Relaxed point defects in Ag4ZnSi2S7 (Cc)

Each is one defect in a periodic cell, named by the atoms that it adds and removes. Nearby atoms may have rearranged, and its site needn't be the most stable one. Unless it was free, the lattice is the bulk crystal's, which may come from another functional.

Ag in place of one S atom (Ag25S41Si12Zn6, charge +1), relaxed in r2SCAN:
84
Lattice="-0.7341 0 10.4294 8.5642 -9.8845 -0.0039 8.5642 9.8845 -0.0039" pbc="T T T"
Ag 8.458 4.185 0.057
S 2.798 -2.263 0.434
S 11.324 -5.639 0.521
S 11.397 1.004 0.454
Ag 12.329 -1.347 0.882
Ag 12.328 5.332 0.902
Ag 3.814 1.987 1.111
S 6.545 -1.146 1.316
S 6.627 -7.745 1.361
S 6.518 5.462 1.39
S 10.288 -2.556 1.685
S 1.729 0.768 1.735
Zn 7.09 1.113 1.735
Zn 7.15 7.738 1.735
Zn 7.158 -5.485 1.769
S 10.334 4.064 1.754
Si 2.199 -1.233 2.144
Si 10.77 2.058 2.139
Si 10.722 -4.546 2.182
S 13.988 -0.921 2.711
S 5.429 -4.235 2.769
Si 5.69 -2.133 3.008
S 9.069 1.118 3.049
Si 14.354 1.161 3.042
S 5.473 2.355 2.966
Si 5.747 4.488 3.119
S 9.058 7.74 3.087
S 9.04 -5.421 3.183
S 12.395 -4.512 3.715
Ag 9.435 -1.406 3.677
S 3.849 -1.189 3.653
S 12.433 2.043 3.666
Ag 9.376 5.272 3.694
Ag 9.472 -7.976 3.786
S 7.055 -1.642 4.613
S 7.125 -8.461 4.683
Ag 13.015 -2.197 4.765
Ag 12.961 4.312 4.811
S 7.067 4.819 4.761
Ag 8.508 2.739 4.858
Ag 8.243 -3.891 5.098
Ag 8.333 9.109 5.121
S 10.954 -1.054 5.634
Ag 5.158 1.853 5.585
S 2.608 2.082 5.633
S 10.903 5.433 5.702
Ag 3.325 -2.103 5.963
Ag 11.868 -5.381 6.103
Ag 11.917 1.267 6.059
S 6.199 -5.483 6.587
S 14.798 -2.115 6.56
Zn 6.812 -7.762 6.91
Zn 6.955 -2.043 6.867
S 9.874 -4.079 7.001
S 1.419 -0.835 7.022
Ag 7.345 1.205 7.005
S 9.851 2.403 7.036
Zn 6.706 5.512 7.017
Si 10.357 -2.063 7.343
Si 1.871 1.18 7.376
Si 10.278 4.454 7.423
S 4.978 -2.497 7.88
S 13.609 0.939 7.885
S 4.95 4.364 8.021
Si 5.328 2.235 8.146
S 8.728 -7.727 8.235
S 8.585 -1.13 8.216
Si 13.942 -1.142 8.237
Si 5.31 -4.576 8.29
S 8.623 5.39 8.382
S 12.011 -2.013 8.852
S 3.473 1.317 8.927
S 11.979 4.425 8.917
Ag 8.995 -5.218 9.049
Ag 8.967 7.947 8.996
Ag 8.92 1.611 9.289
S 6.657 -4.748 9.937
Ag 4.019 -0.985 9.921
S 6.663 8.465 9.917
S 6.554 1.964 9.956
Ag 12.698 2.154 9.988
Ag 12.486 -4.259 10.073
Ag 7.973 -9.131 10.22
Ag 7.771 -2.469 10.323

Ag in place of one S atom (Ag25S41Si12Zn6, charge +3), loosely relaxed in r2SCAN:
84
Lattice="-0.7341 0 10.4294 8.5642 -9.8845 -0.0039 8.5642 9.8845 -0.0039" pbc="T T T"
S 11.189 -5.604 0.507
S 2.82 -1.956 0.486
S 11.344 1.185 0.459
Ag 4.17 2.372 0.569
Ag 12.275 -1.131 0.797
Ag 12.224 5.519 0.751
S 6.651 -7.733 1.425
S 6.67 -1.159 1.406
S 6.569 5.433 1.35
Zn 7.083 -5.415 1.709
Zn 7.091 7.712 1.696
S 10.344 -2.447 1.765
Zn 7.201 1.104 1.781
S 10.322 4.218 1.804
Si 10.753 -4.445 2.193
Si 10.764 2.193 2.186
Si 2.282 -1.166 2.317
Ag 2.441 1.345 2.564
S 5.348 -4.208 2.672
S 13.94 -0.942 2.678
S 5.401 2.358 2.721
S 8.971 -5.263 3.094
Si 5.859 -2.176 3.071
Si 14.313 1.122 3.065
S 9.093 1.23 3.135
Si 5.747 4.477 3.057
S 9.05 7.894 3.104
S 12.407 -4.54 3.703
S 12.448 2.086 3.689
S 3.935 -1.33 3.792
Ag 9.459 -1.285 3.776
Ag 9.311 5.389 3.758
Ag 9.04 -7.37 4.275
Ag 4.463 -5.501 4.75
Ag 13.001 -2.204 4.738
S 7.183 -1.935 4.705
S 7.081 4.699 4.701
Ag 4.45 0.975 4.802
S 15.6 1.224 4.776
Ag 8.188 2.445 5.181
Ag 8.143 -4.208 5.295
Ag 8.152 8.885 5.291
S 10.963 5.48 5.646
S 11.015 -1.046 5.704
S 2.438 2.151 5.687
Ag 11.973 -5.379 6.088
Ag 11.956 1.272 6.095
Ag 3.328 -2.12 6.151
S 6.198 -5.543 6.579
S 6.26 1.068 6.554
S 6.179 7.641 6.604
Zn 6.877 -1.202 6.942
Zn 6.784 -7.798 6.985
S 10.002 -4.113 6.973
S 9.96 2.48 6.973
Zn 6.768 5.381 6.959
S 1.356 -0.894 7.073
Si 10.418 -2.104 7.394
Si 1.813 1.109 7.411
Si 10.377 4.483 7.385
S 5.114 -2.428 7.873
S 13.613 0.86 7.945
S 5.052 4.128 7.935
Si 5.438 2.054 8.248
S 8.741 -7.755 8.343
Si 5.398 -4.511 8.261
S 8.738 -1.168 8.345
Si 13.951 -1.229 8.297
S 8.677 5.369 8.338
Ag 8.991 -5.172 8.924
S 12.074 -2.144 8.943
S 3.549 1.093 8.868
S 12.048 4.523 8.914
Ag 9.022 1.369 8.962
Ag 8.993 7.784 9.049
S 6.712 -4.753 9.914
Ag 4.296 -1.222 9.944
S 6.718 1.813 9.936
Ag 12.72 2.179 9.985
Ag 3.996 5.353 10.001
S 6.748 8.486 9.951
Ag 7.574 -8.887 10.236
Ag 7.958 -2.573 10.305
Ag 7.921 3.992 10.358

Ag in place of one S atom (Ag25S41Si12Zn6, charge -1), loosely relaxed in r2SCAN:
84
Lattice="-0.7341 0 10.4294 8.5642 -9.8845 -0.0039 8.5642 9.8845 -0.0039" pbc="T T T"
S 2.848 -2.124 0.34
S 11.321 -5.54 0.429
S 11.397 1.073 0.544
Ag 12.324 -1.288 0.832
Ag 12.277 5.421 0.773
Ag 3.713 2.177 1.252
S 15.106 2.218 1.313
S 6.718 -1.049 1.432
S 6.571 5.444 1.428
S 1.704 0.816 1.627
Zn 7.149 -5.392 1.678
Zn 7.107 7.719 1.686
S 10.35 -2.499 1.803
Zn 7.275 1.25 1.769
S 10.419 4.167 1.914
Si 2.218 -1.163 2.083
Si 10.759 -4.521 2.168
Si 10.774 2.127 2.222
S 5.422 -4.127 2.628
S 13.985 -0.896 2.701
S 5.518 2.355 2.884
S 9.091 7.736 2.945
Si 5.754 -2.048 3.041
Si 14.308 1.2 3.007
S 9.031 -5.419 3.071
Si 5.747 4.475 3.121
S 9.118 1.23 3.221
Ag 9.401 -7.96 3.649
S 3.854 -1.131 3.63
S 12.453 2.105 3.7
S 12.359 -4.628 3.759
Ag 9.317 -1.35 3.753
Ag 9.326 5.276 3.864
S 7.043 -8.367 4.643
Ag 4.428 -5.427 4.635
Ag 12.958 -2.307 4.709
S 7.044 -1.894 4.73
S 7.063 4.769 4.767
Ag 8.178 9.16 4.831
Ag 8.25 -4.119 5.13
Ag 4.392 1.277 5.266
Ag 8.082 2.447 5.274
S 11.04 5.639 5.648
S 10.957 -1.116 5.652
S 2.146 2.152 5.732
Ag 11.888 1.211 5.985
Ag 3.236 -1.805 6.087
Ag 3.365 4.213 6.44
S 6.161 -5.385 6.504
S 14.713 -2.161 6.544
S 1.045 -0.88 6.819
S 6.365 1.175 6.773
Zn 6.551 -7.709 6.858
Zn 6.824 -1.083 6.942
S 10.017 2.575 6.928
S 9.964 -4.151 6.97
Zn 6.773 5.498 7.007
Si 10.418 4.581 7.32
Si 10.381 -2.143 7.366
Si 1.531 1.073 7.522
S 5.03 -2.306 7.832
S 13.464 0.873 7.903
S 5.224 4.169 8.071
Si 5.381 -4.392 8.201
Si 13.887 -1.197 8.231
S 8.332 -7.764 8.256
S 8.73 -1.169 8.318
S 8.757 5.521 8.27
Si 5.58 2.06 8.661
Ag 8.956 -5.357 8.917
S 12.025 -2.132 8.899
Ag 9.251 1.331 8.904
S 12.076 4.58 8.858
Ag 3.396 1.191 9
Ag 8.965 8.073 8.987
S 6.69 -4.633 9.867
Ag 12.592 2.281 9.918
S 6.644 8.446 9.891
Ag 4.344 -1.307 10.036
Ag 4.119 5.411 10.001
S 7.151 2.035 10.123
Ag 7.672 -9.007 10.331
Ag 8.019 -2.545 10.306
Ag 8.266 4.253 10.321

Ag in place of one S atom (Ag25S41Si12Zn6, charge -3), loosely relaxed in r2SCAN:
84
Lattice="-0.7341 0 10.4294 8.5642 -9.8845 -0.0039 8.5642 9.8845 -0.0039" pbc="T T T"
Ag 8.568 -2.539 0.008
Ag 8.651 4.38 0.037
Ag 4.581 -0.687 0.315
S 11.426 -5.662 0.5
S 11.455 1.04 0.479
S 2.726 -2.311 0.56
Zn 5.998 1.407 0.623
Ag 12.302 -1.319 0.809
Ag 12.413 5.295 0.834
Ag 3.518 1.839 1.136
S 6.621 -7.727 1.38
S 6.537 5.492 1.383
S 6.753 -1.294 1.511
Zn 7.152 -5.433 1.715
Zn 7.169 7.722 1.721
S 10.364 -2.544 1.802
S 10.437 4.065 1.795
S 1.5 0.663 1.916
Si 10.812 -4.549 2.164
Si 10.714 2.016 2.173
Si 2.145 -1.297 2.288
S 13.995 -0.912 2.668
S 5.419 -4.305 2.767
S 5.576 2.445 2.864
S 9.042 1.154 3.007
Si 14.289 1.178 3.036
S 9.082 -5.456 3.056
Si 5.786 -2.209 3.091
Si 5.79 4.496 3.12
S 9.024 7.603 3.151
S 12.429 -4.499 3.729
S 3.872 -1.268 3.736
Ag 9.247 -1.276 3.684
S 12.406 2.013 3.689
Ag 9.203 -7.98 3.84
Ag 9.492 5.065 3.829
Ag 12.952 -2.143 4.725
S 7.148 4.88 4.72
S 7.052 -2.053 4.814
S 15.495 1.409 4.755
Ag 12.919 4.299 4.759
Ag 4.499 1.421 5.038
Ag 8.329 2.528 4.957
Ag 8.166 9.08 5.017
Ag 8.429 -4.144 5.114
S 2.245 2.19 5.644
S 10.873 -1.121 5.682
S 11.053 5.656 5.727
Ag 11.847 1.198 6.049
Ag 3.487 4.293 6.102
Ag 3.411 -1.838 6.267
S 6.567 1.167 6.44
S 14.746 -2.047 6.542
S 6.174 -5.369 6.558
S 1.236 -0.789 6.868
Zn 6.921 5.637 6.943
Zn 6.554 -7.67 6.95
S 10.05 -4.207 7.02
Zn 6.782 -1.093 6.954
S 9.957 2.595 6.956
Si 10.387 -2.181 7.407
Si 10.418 4.581 7.386
Si 1.76 1.192 7.502
S 5.301 4.279 7.779
S 13.451 0.894 7.978
S 5.086 -2.262 8.097
S 8.44 -7.79 8.226
Si 5.661 2.132 8.203
Si 5.424 -4.359 8.266
Si 13.912 -1.169 8.277
S 8.703 -1.285 8.376
S 8.785 5.549 8.353
S 12.077 -2.187 8.902
Ag 9.259 1.168 8.87
S 12.11 4.578 8.883
Ag 9.082 -5.425 8.979
Ag 3.558 1.362 8.99
Ag 9.148 8.13 9.005
S 7.101 2.088 9.837
Ag 4.213 5.123 9.85
S 6.754 -4.774 9.889
S 6.713 8.408 9.888
Ag 12.646 2.362 10.038
Ag 7.942 -9.112 10.261

Ag in place of one S atom (Ag25S41Si12Zn6, charge -2, atomic moments summing to 0.6 μB), loosely relaxed in r2SCAN:
84
Lattice="-0.7341 0 10.4294 8.5642 -9.8845 -0.0039 8.5642 9.8845 -0.0039" pbc="T T T"
Ag 8.543 4.295 0.072
Ag 4.539 -0.784 0.24
S 11.438 -5.695 0.528
S 11.429 1.027 0.495
S 2.674 -2.353 0.571
Zn 5.993 1.267 0.718
Ag 12.324 -1.314 0.848
Ag 12.403 5.265 0.87
Ag 3.534 1.818 1.245
S 6.625 -7.725 1.392
S 6.538 5.521 1.359
S 6.752 -1.242 1.486
Zn 7.144 -5.446 1.723
Zn 7.187 7.757 1.737
S 10.36 -2.555 1.768
S 10.393 4.049 1.759
S 1.485 0.658 1.915
Si 10.805 -4.553 2.168
Si 10.708 2.016 2.193
Si 2.116 -1.305 2.287
S 14.005 -0.9 2.688
S 5.429 -4.274 2.768
S 5.624 2.434 2.846
S 9.042 1.151 3.043
Si 14.295 1.194 3.048
S 9.072 -5.435 3.074
Si 5.806 -2.183 3.082
Si 5.799 4.504 3.089
S 9.019 7.611 3.197
S 12.447 -4.488 3.711
S 3.869 -1.286 3.733
Ag 9.307 -1.287 3.674
S 12.417 2.049 3.697
Ag 9.163 -7.943 3.836
Ag 9.502 5.058 3.795
Ag 12.975 -2.136 4.736
S 7.142 4.857 4.71
S 7.068 -1.999 4.799
Ag 4.469 1.056 4.821
S 15.511 1.378 4.774
Ag 12.923 4.332 4.788
Ag 8.298 2.509 4.998
Ag 8.422 -4.104 5.12
Ag 8.176 9.054 5.107
S 2.378 2.228 5.5
S 10.905 -1.085 5.684
S 11.004 5.63 5.74
Ag 11.89 1.233 6.082
Ag 3.417 4.423 6.07
Ag 3.459 -1.93 6.24
S 6.406 1.148 6.456
S 6.186 -5.364 6.57
S 14.771 -2.075 6.564
Zn 6.631 -7.654 6.948
S 1.356 -0.733 6.872
Zn 6.895 5.579 6.941
Zn 6.771 -1.12 6.973
S 9.939 2.565 6.974
S 10.019 -4.154 7.051
Si 1.869 1.291 7.332
Si 10.392 -2.129 7.407
Si 10.39 4.555 7.408
S 5.2 4.274 7.796
S 13.532 0.923 7.983
S 8.592 -7.713 8.148
S 5.076 -2.284 8.121
Si 5.575 2.168 8.168
Si 5.41 -4.384 8.284
Si 13.958 -1.149 8.291
S 8.698 -1.233 8.363
S 8.737 5.505 8.377
S 12.091 -2.127 8.913
Ag 9.215 1.233 8.934
S 12.087 4.559 8.898
Ag 9.176 8.064 8.921
Ag 9.085 -5.338 9.05
Ag 3.48 1.376 9.078
S 6.969 2.033 9.804
S 6.743 -4.775 9.907
Ag 4.121 5.303 9.853
S 6.762 8.445 9.904
Ag 8.161 -9.155 10.107
Ag 12.635 2.335 10.066
Ag 7.834 -2.531 10.403

Ag in place of one Zn atom (Ag25S42Si12Zn5, charge -1), loosely relaxed in r2SCAN:
84
Lattice="-0.7341 0 10.4294 8.5642 -9.8845 -0.0039 8.5642 9.8845 -0.0039" pbc="T T T"
S 2.788 -2.267 0.449
S 11.357 -5.533 0.472
S 11.339 1.065 0.492
Ag 3.804 2.008 0.798
Ag 12.313 -1.241 0.9
Ag 12.303 5.292 0.895
S 6.561 -1.308 1.323
S 6.631 -7.744 1.363
S 6.582 5.466 1.388
Zn 7.153 -5.466 1.742
S 10.309 -2.486 1.752
S 1.807 0.785 1.763
S 10.311 4.069 1.791
Zn 7.166 7.707 1.752
Ag 7.185 1.093 1.898
Si 10.748 -4.483 2.16
Si 2.203 -1.231 2.152
Si 10.76 2.065 2.233
S 14.017 -0.916 2.728
S 5.4 -4.325 2.768
S 5.284 2.478 2.777
Si 5.77 -2.23 3.02
S 9.07 -5.437 3.104
Si 14.375 1.166 3.063
Si 5.702 4.498 3.082
S 9.083 7.736 3.108
S 9.234 1.149 3.329
Ag 9.396 -7.981 3.734
S 12.403 -4.393 3.685
S 3.882 -1.274 3.653
S 12.506 2.08 3.688
Ag 9.389 -1.41 3.78
Ag 9.375 5.176 3.785
S 7.113 -8.465 4.733
S 7.068 -1.92 4.697
Ag 4.381 1.041 4.737
S 7.061 4.784 4.712
Ag 13.006 -2.121 4.815
Ag 12.975 4.327 4.859
Ag 8.318 -4.08 5.121
Ag 8.317 9.097 5.109
Ag 8.189 2.542 5.192
S 10.955 -1.024 5.727
S 2.389 2.25 5.675
S 10.961 5.549 5.699
Ag 11.919 -5.3 6.004
Ag 3.397 -2.007 6.058
Ag 11.955 1.312 6.064
S 6.213 1.123 6.486
S 6.244 -5.46 6.591
S 14.802 -2.133 6.6
Zn 6.799 -1.133 6.931
Zn 6.791 -7.726 6.979
S 9.958 -4.087 7.024
S 1.397 -0.805 7.008
S 9.957 2.503 7.029
Zn 6.789 5.469 6.954
Si 10.372 -2.073 7.418
Si 1.814 1.214 7.379
Si 10.364 4.513 7.402
S 5.065 -2.383 7.916
S 13.611 0.932 7.944
S 5.029 4.236 7.852
Si 5.425 2.151 8.183
S 8.699 -7.749 8.343
Si 5.395 -4.467 8.268
Si 13.949 -1.155 8.28
S 8.676 -1.167 8.36
S 8.677 5.431 8.354
S 3.512 1.243 8.837
S 12.061 -2.066 8.929
S 12.056 4.541 8.907
Ag 9.008 -5.185 9.024
Ag 8.962 1.393 9.025
Ag 8.986 7.972 8.998
S 6.639 1.878 9.848
S 6.699 -4.764 9.92
S 6.696 8.481 9.945
Ag 4.048 -1.033 9.967
Ag 12.621 2.241 10.021
Ag 4.107 5.475 9.97
Ag 7.903 -9.085 10.364
Ag 7.763 -2.461 10.401
Ag 7.864 4.03 10.361

Zn in place of one S atom (Ag24S41Si12Zn7, charge +2), relaxed in r2SCAN:
84
Lattice="-0.7341 0 10.4294 8.5642 -9.8845 -0.0039 8.5642 9.8845 -0.0039" pbc="T T T"
S 11.368 1.001 0.41
S 11.33 -5.59 0.541
S 2.798 -2.263 0.453
Ag 12.335 -1.312 0.908
Ag 3.72 1.956 0.874
Ag 12.302 5.311 0.923
S 6.588 -1.194 1.32
S 15.188 2.119 1.365
S 6.639 5.446 1.505
Zn 7.22 1.055 1.633
Zn 7.16 7.775 1.742
Zn 7.152 -5.504 1.774
S 10.323 -2.534 1.778
S 1.753 0.749 1.83
S 10.304 4.046 1.774
Si 10.787 2.036 2.112
Si 10.698 -4.542 2.22
Si 2.181 -1.274 2.17
S 13.996 -0.945 2.748
S 5.496 2.331 2.669
S 5.437 -4.251 2.772
Si 5.774 -2.168 3.029
S 9.099 1.061 3.02
Si 14.353 1.142 3.058
Si 5.701 4.435 3.086
S 9.047 7.717 3.129
S 9.017 -5.414 3.21
S 3.847 -1.333 3.699
S 12.439 2.038 3.651
Ag 9.381 5.247 3.731
Ag 9.447 -7.934 3.822
S 12.38 -4.605 3.767
Ag 9.463 -1.431 3.795
Ag 4.112 1.116 4.314
S 7.117 -8.459 4.704
S 7.072 -1.64 4.655
Ag 12.998 -2.284 4.781
Ag 12.945 4.292 4.829
Ag 8.671 2.635 4.874
S 6.872 4.421 4.934
Ag 8.313 9.119 5.139
Ag 8.205 -3.933 5.172
S 11.014 -1.049 5.699
S 2.523 2.297 5.731
S 10.914 5.493 5.693
Zn 5.71 2.595 5.934
Ag 3.402 -2.124 6.11
Ag 11.962 1.298 6.077
Ag 12.031 -5.294 6.298
S 14.826 -2.088 6.547
S 6.216 -5.485 6.589
Zn 6.841 -7.745 6.942
Zn 7.074 -2.089 6.923
S 9.929 -4.088 6.997
S 1.463 -0.793 6.982
S 9.913 2.454 7.004
Zn 6.761 5.627 7.165
Si 10.413 -2.078 7.398
Si 1.863 1.205 7.416
Si 10.341 4.472 7.412
S 5.074 -2.481 7.935
S 13.649 0.951 7.913
S 8.737 -7.751 8.326
Si 5.35 -4.571 8.31
S 8.665 -1.209 8.306
Si 13.981 -1.124 8.255
Si 5.315 2.382 8.262
S 4.99 4.525 8.267
S 8.707 5.429 8.41
S 12.069 -2.002 8.893
S 3.53 1.262 8.893
S 12.013 4.457 8.934
Ag 9.031 -5.221 9.028
Ag 8.983 1.316 8.985
Ag 9.031 8.016 8.981
S 6.68 1.843 9.811
S 6.722 8.451 9.916
S 6.693 -4.799 9.951
Ag 4.06 -1.048 9.959
Ag 12.675 2.165 9.997
Ag 12.499 -4.085 10.348
Ag 7.906 3.982 10.343
Ag 7.878 -9.065 10.371
Ag 7.88 -2.574 10.354

Zn in place of one S atom (Ag24S41Si12Zn7, charge -2), loosely relaxed in r2SCAN:
84
Lattice="-0.7341 0 10.4294 8.5642 -9.8845 -0.0039 8.5642 9.8845 -0.0039" pbc="T T T"
Ag 4.522 -0.672 0.113
S 11.437 -5.667 0.479
S 11.446 1.041 0.498
S 2.714 -2.313 0.562
Ag 12.308 -1.314 0.836
Ag 12.42 5.285 0.828
Zn 6.097 1.196 0.892
Ag 3.6 1.852 1.001
S 6.618 -7.708 1.375
S 6.59 5.431 1.384
S 6.705 -1.206 1.462
Zn 7.182 -5.427 1.739
Zn 7.161 7.687 1.736
S 10.357 -2.565 1.785
S 10.433 4.075 1.794
S 1.556 0.715 1.892
Si 10.812 -4.569 2.162
Si 10.736 2.032 2.198
Si 2.125 -1.26 2.265
S 5.443 -4.243 2.74
S 14.006 -0.908 2.682
S 5.492 2.384 2.896
S 9.048 1.169 3.017
Si 14.314 1.182 3.042
S 9.099 -5.472 3.085
Si 5.787 -2.152 3.084
Si 5.786 4.455 3.097
S 9.025 7.653 3.17
S 12.441 -4.514 3.707
Ag 9.302 -1.26 3.667
S 3.867 -1.242 3.721
S 12.441 2.043 3.707
Ag 9.451 5.101 3.8
Ag 9.283 -7.996 3.871
Ag 12.976 -2.165 4.722
S 15.55 1.411 4.747
S 7.124 4.821 4.717
S 7.075 -1.98 4.775
Ag 12.98 4.357 4.753
Ag 4.388 1.032 4.986
Ag 8.293 2.492 4.978
Ag 8.391 -4.112 5.11
Ag 8.192 9.08 5.096
S 10.907 -1.117 5.67
S 2.31 2.218 5.695
S 11.05 5.651 5.689
Ag 11.856 1.204 6.047
Ag 3.446 4.406 6.103
Ag 3.414 -1.866 6.246
S 6.453 1.164 6.446
S 6.204 -5.377 6.575
S 14.76 -2.081 6.55
Zn 6.615 -7.688 6.947
S 1.281 -0.776 6.944
S 9.951 2.59 6.942
Zn 6.883 5.578 6.938
S 10.008 -4.169 7.028
Zn 6.802 -1.086 6.954
Si 10.386 -2.148 7.4
Si 10.42 4.581 7.352
Si 1.756 1.226 7.507
S 5.238 4.265 7.823
S 13.493 0.896 7.954
S 5.091 -2.264 8.082
Si 5.57 2.13 8.192
S 8.48 -7.771 8.28
Si 5.422 -4.367 8.274
Si 13.925 -1.172 8.273
S 8.772 5.534 8.32
S 8.717 -1.209 8.356
S 12.074 -2.155 8.905
Ag 9.233 1.302 8.925
S 12.1 4.573 8.867
Ag 9.051 -5.365 8.997
Zn 3.532 1.34 8.998
Ag 9.073 8.114 9.039
S 6.744 -4.73 9.914
S 6.95 1.973 9.85
Ag 4.199 5.275 9.895
S 6.693 8.432 9.919
Ag 12.641 2.335 10.009
Ag 7.858 -9.076 10.32
Ag 8.065 4.157 10.327
Ag 7.848 -2.483 10.395

Zn in place of one S atom (Ag24S41Si12Zn7, charge -4), loosely relaxed in r2SCAN:
84
Lattice="-0.7341 0 10.4294 8.5642 -9.8845 -0.0039 8.5642 9.8845 -0.0039" pbc="T T T"
Ag 8.38 -2.489 0.007
Ag 8.781 4.342 0.01
Ag 4.75 -0.651 0.339
S 11.486 1.071 0.425
S 11.375 -5.622 0.522
Ag 3.334 1.715 0.532
S 2.824 -2.265 0.569
Zn 5.877 1.64 0.631
Ag 3.971 -4.567 0.727
Ag 12.144 -1.323 0.827
S 6.642 -7.761 1.378
S 6.558 5.466 1.357
Zn 7.193 -5.415 1.682
S 6.752 -1.171 1.732
Zn 7.129 7.698 1.714
S 10.251 -2.556 1.835
S 10.543 4.09 1.77
S 1.573 0.707 1.957
Si 10.786 2.029 2.148
Si 10.768 -4.543 2.207
Si 2.188 -1.273 2.288
S 13.935 -0.97 2.617
S 5.424 -4.289 2.77
S 5.556 2.465 2.828
Si 14.322 1.103 3.01
S 9.113 1.172 2.985
S 9.055 -5.448 3.136
Si 5.788 4.504 3.101
S 9.023 7.62 3.083
Si 5.749 -2.208 3.213
S 12.434 -4.477 3.734
S 12.468 1.988 3.673
Ag 9.547 5.166 3.731
S 3.799 -1.331 3.833
Ag 9.064 -1.307 3.792
Ag 9.244 -7.896 3.91
Ag 12.947 -2.095 4.731
S 15.57 1.223 4.701
S 7.177 4.945 4.669
Ag 13.074 4.276 4.806
Ag 4.512 1.109 4.887
Ag 8.447 2.646 4.873
S 6.915 -2.111 5.012
Ag 8.254 8.971 5.027
Ag 8.196 -4.305 5.271
S 10.832 -1.144 5.675
S 2.354 2.09 5.689
S 11.103 5.561 5.689
Ag 11.876 1.148 6.056
Ag 3.388 4.341 6.099
S 6.59 1.456 6.333
S 6.31 -5.737 6.515
S 14.72 -2.086 6.552
Ag 3.454 -2.254 6.694
S 1.231 -0.907 6.914
S 9.99 2.551 6.933
Zn 6.935 5.607 6.922
Zn 6.745 -7.924 6.968
Zn 6.64 -0.768 6.982
S 9.984 -4.203 7.082
Si 10.308 -2.169 7.417
Si 10.494 4.521 7.405
Si 1.84 1.049 7.506
S 5.212 4.398 7.797
Si 5.519 -4.241 7.978
S 13.516 0.859 7.965
Si 5.624 2.275 8.108
S 8.607 -7.873 8.314
Si 13.898 -1.205 8.282
S 4.857 -1.12 8.324
S 8.812 5.513 8.304
S 8.631 -1.262 8.369
Zn 3.803 1.006 8.749
S 12.164 4.528 8.8
S 12.027 -2.146 8.908
Ag 9.183 1.197 8.875
Ag 8.932 -5.368 9.057
Ag 9.142 8.069 9.087
S 7.001 2.159 9.799
S 6.671 -4.748 9.908
Ag 4.117 5.287 9.906
S 6.699 8.362 9.892
Ag 12.706 2.398 10.01
Ag 7.917 -9.189 10.35

Zn in place of one S atom (Ag24S41Si12Zn7, charge +1, atomic moments summing to 0.6 μB), loosely relaxed in r2SCAN:
84
Lattice="-0.7341 0 10.4294 8.5642 -9.8845 -0.0039 8.5642 9.8845 -0.0039" pbc="T T T"
S 2.791 -2.243 0.442
S 11.368 1.061 0.395
S 11.296 -5.569 0.527
Ag 3.687 1.972 0.827
Ag 12.29 -1.267 0.911
Ag 12.293 5.328 0.909
S 6.575 -1.152 1.349
S 6.643 -7.761 1.366
S 6.594 5.468 1.455
Zn 7.185 1.132 1.7
Zn 7.175 -5.508 1.781
S 10.297 -2.522 1.777
S 1.738 0.769 1.837
S 10.308 4.087 1.832
Zn 7.142 7.75 1.753
Si 10.778 2.068 2.117
Si 10.71 -4.524 2.222
Si 2.167 -1.253 2.162
S 5.436 2.398 2.615
S 13.983 -0.925 2.737
S 5.444 -4.255 2.751
Si 5.751 -2.171 3.022
S 9.109 1.071 3.02
Si 14.361 1.155 3.052
Si 5.727 4.468 3.104
S 9.049 7.712 3.113
S 9.03 -5.412 3.211
S 12.448 2.049 3.646
S 12.383 -4.567 3.748
S 3.835 -1.337 3.691
Ag 9.442 -1.426 3.803
Ag 9.229 5.198 3.809
Ag 9.468 -7.92 3.864
Ag 4.385 1.04 4.46
S 7.062 -1.671 4.65
S 7.119 -8.447 4.704
Ag 12.989 -2.262 4.781
Ag 12.976 4.312 4.81
Ag 8.498 2.508 4.948
S 6.961 4.566 4.862
Ag 8.339 9.134 5.109
Ag 8.202 -3.941 5.157
S 10.997 -1.031 5.699
S 2.6 2.221 5.713
S 10.936 5.483 5.666
Ag 3.388 -2.116 6.113
Ag 11.958 1.311 6.057
Ag 11.97 -5.312 6.24
Zn 6.238 1.726 6.154
S 6.211 -5.467 6.597
S 14.81 -2.088 6.557
Zn 6.837 -7.738 6.939
Zn 7.041 -2.047 6.92
S 9.909 -4.071 6.996
S 1.442 -0.802 6.996
S 9.909 2.46 6.998
Zn 6.704 5.566 7.069
Si 10.397 -2.064 7.396
Si 1.885 1.2 7.399
Si 10.334 4.484 7.387
S 5.056 -2.47 7.949
S 13.641 0.956 7.9
S 4.957 4.503 8.205
S 8.751 -7.723 8.279
Si 5.341 -4.56 8.318
S 8.645 -1.192 8.305
Si 13.971 -1.124 8.255
Si 5.357 2.39 8.296
S 8.675 5.431 8.349
S 12.046 -1.983 8.897
S 3.533 1.275 8.895
S 12.003 4.465 8.923
Ag 9.01 -5.187 9.024
Ag 8.93 1.344 8.986
Ag 8.989 7.986 8.98
S 6.677 1.896 9.913
S 6.697 8.481 9.931
S 6.685 -4.78 9.956
Ag 4.04 -0.974 10.009
Ag 12.706 2.17 9.992
Ag 7.968 -9.094 10.299
Ag 12.486 -4.129 10.275
Ag 7.961 4.032 10.344
Ag 7.822 -2.526 10.383
